Relaxed surfaces of K3Na2Ti4Hf3Te14 (P-3m1)

Miller indices refer to the conventional cell with roughly a = 4.1 Å, c = 54.0 Å. A slab's termination, or an adsorbate's site, needn't be the most stable one. Unless it was free, the lattice is the bulk crystal's, which may come from another functional.

A (0001) slab (3 Hf, 3 K, 2 Na, 14 Te and 4 Ti atoms), relaxed in r2SCAN with the first 20 atoms held:
26
Lattice="4.0902 0 0 -2.0451 3.5423 0 0 0 65.8532" pbc="T T F"
Te 0 2.362 14.817
Hf 2.045 1.181 16.481
Te 0 0 18.24
Na 0 2.362 20.46
Te 2.045 1.181 22.52
Ti 0 0 24.129
Te 0 2.362 25.716
K 2.045 1.181 28.231
Te 0 0 30.747
Ti 0 2.362 32.339
Te 2.045 1.181 33.929
K 0 0 36.445
Te 0 2.362 38.961
Ti 2.045 1.181 40.552
Te 0 0 42.143
K 0 2.362 44.66
Te 2.045 1.181 47.175
Ti 0 0 48.761
Te 0 2.362 50.37
Na 2.045 1.181 52.43
Te 0 2.362 7.781
Hf 0 0 9.479
Te 2.045 1.181 11.182
Te 0 0 54.651
Hf 0 2.362 56.409
Te 2.045 1.181 58.072
